Relaxed structures: Fm-3m MgO(100) on R-3m B6As(10-11)

6 cells of MgO(100) on 2 of B6As(10-11), with [011] along [1-210]; the film is strained by +3.6% and −2.3% in the plane and −0.2% along its normal. The learned potential PET-MAD placed the film on the substrate, for up to three pairs of terminations. DFT then relaxed up to 6 Å on each side of the interface, with the rest of the substrate held and the rest of the film rigid, and the same atoms of each slab alone.

The strained slab of Fm-3m MgO(100) alone (54 Mg and 54 O atoms), relaxed in r2SCAN+rVV10:
108
Lattice="-3.5378 5.0061 0 -7.0838 -5.0061 0 0 0 30.24" pbc="T T F"
O -7.672 -3.531 6.736
O -5.311 -1.862 6.736
O -9.441 -1.028 6.736
O -2.95 -0.194 6.736
O -7.08 0.641 6.736
O -4.718 2.31 6.736
Mg -5.607 -3.948 6.778
Mg -3.246 -2.279 6.778
Mg -7.376 -1.445 6.778
Mg -0.884 -0.611 6.778
Mg -5.015 0.224 6.778
Mg -2.653 1.892 6.778
Mg -7.672 -3.531 8.847
Mg -5.311 -1.862 8.847
Mg -9.441 -1.028 8.847
Mg -2.949 -0.193 8.847
Mg -7.08 0.641 8.847
Mg -4.718 2.31 8.847
O -5.607 -3.948 8.854
O -3.246 -2.279 8.854
O -7.376 -1.445 8.854
O -0.884 -0.611 8.854
O -5.015 0.224 8.854
O -2.653 1.892 8.854
Mg -5.607 -3.948 10.942
O -7.672 -3.531 10.942
Mg -3.245 -2.279 10.942
O -5.311 -1.862 10.942
Mg -7.376 -1.445 10.942
O -9.441 -1.028 10.942
Mg -0.884 -0.61 10.942
O -2.949 -0.193 10.942
Mg -5.014 0.224 10.942
O -7.08 0.641 10.942
Mg -2.653 1.893 10.942
O -4.718 2.31 10.942
O -5.606 -3.948 13.033
Mg -7.672 -3.53 13.033
O -3.245 -2.279 13.033
Mg -5.31 -1.862 13.033
O -7.375 -1.444 13.033
Mg -9.441 -1.027 13.033
O -0.884 -0.61 13.033
Mg -2.949 -0.193 13.033
O -5.014 0.224 13.033
Mg -7.079 0.641 13.033
O -2.653 1.893 13.033
Mg -4.718 2.31 13.033
Mg -5.606 -3.948 15.12
O -7.672 -3.53 15.12
Mg -3.245 -2.279 15.12
O -5.31 -1.862 15.12
Mg -7.375 -1.444 15.12
O -9.441 -1.027 15.12
Mg -0.884 -0.61 15.12
O -2.949 -0.193 15.12
Mg -5.014 0.224 15.12
O -7.079 0.641 15.12
Mg -2.653 1.893 15.12
O -4.718 2.31 15.12
O -5.606 -3.948 17.208
Mg -7.672 -3.53 17.208
O -3.245 -2.279 17.208
Mg -5.31 -1.862 17.208
O -7.375 -1.444 17.208
Mg -9.441 -1.027 17.208
O -0.884 -0.61 17.208
Mg -2.949 -0.193 17.208
O -5.014 0.224 17.208
Mg -7.079 0.641 17.208
O -2.653 1.893 17.208
Mg -4.718 2.31 17.208
Mg -5.609 -3.949 19.297
O -7.674 -3.532 19.281
Mg -3.248 -2.28 19.297
O -5.312 -1.863 19.281
Mg -7.378 -1.446 19.297
O -9.443 -1.029 19.281
Mg -0.886 -0.612 19.297
O -2.951 -0.194 19.281
Mg -5.016 0.223 19.297
O -7.081 0.64 19.281
Mg -2.655 1.891 19.297
O -4.72 2.309 19.281
O -5.61 -3.95 21.365
Mg -7.674 -3.533 21.383
O -3.248 -2.281 21.365
Mg -5.313 -1.864 21.383
O -7.379 -1.447 21.365
Mg -9.443 -1.03 21.383
O -0.887 -0.613 21.365
Mg -2.951 -0.195 21.383
O -5.017 0.222 21.365
Mg -7.082 0.639 21.383
O -2.656 1.89 21.365
Mg -4.72 2.308 21.383
Mg -5.609 -3.951 23.461
O -7.674 -3.534 23.48
Mg -3.248 -2.283 23.461
O -5.313 -1.865 23.48
Mg -7.378 -1.448 23.461
O -9.443 -1.031 23.48
Mg -0.887 -0.614 23.461
O -2.952 -0.196 23.48
Mg -5.017 0.22 23.461
O -7.082 0.638 23.48
Mg -2.656 1.889 23.461
O -4.721 2.307 23.48
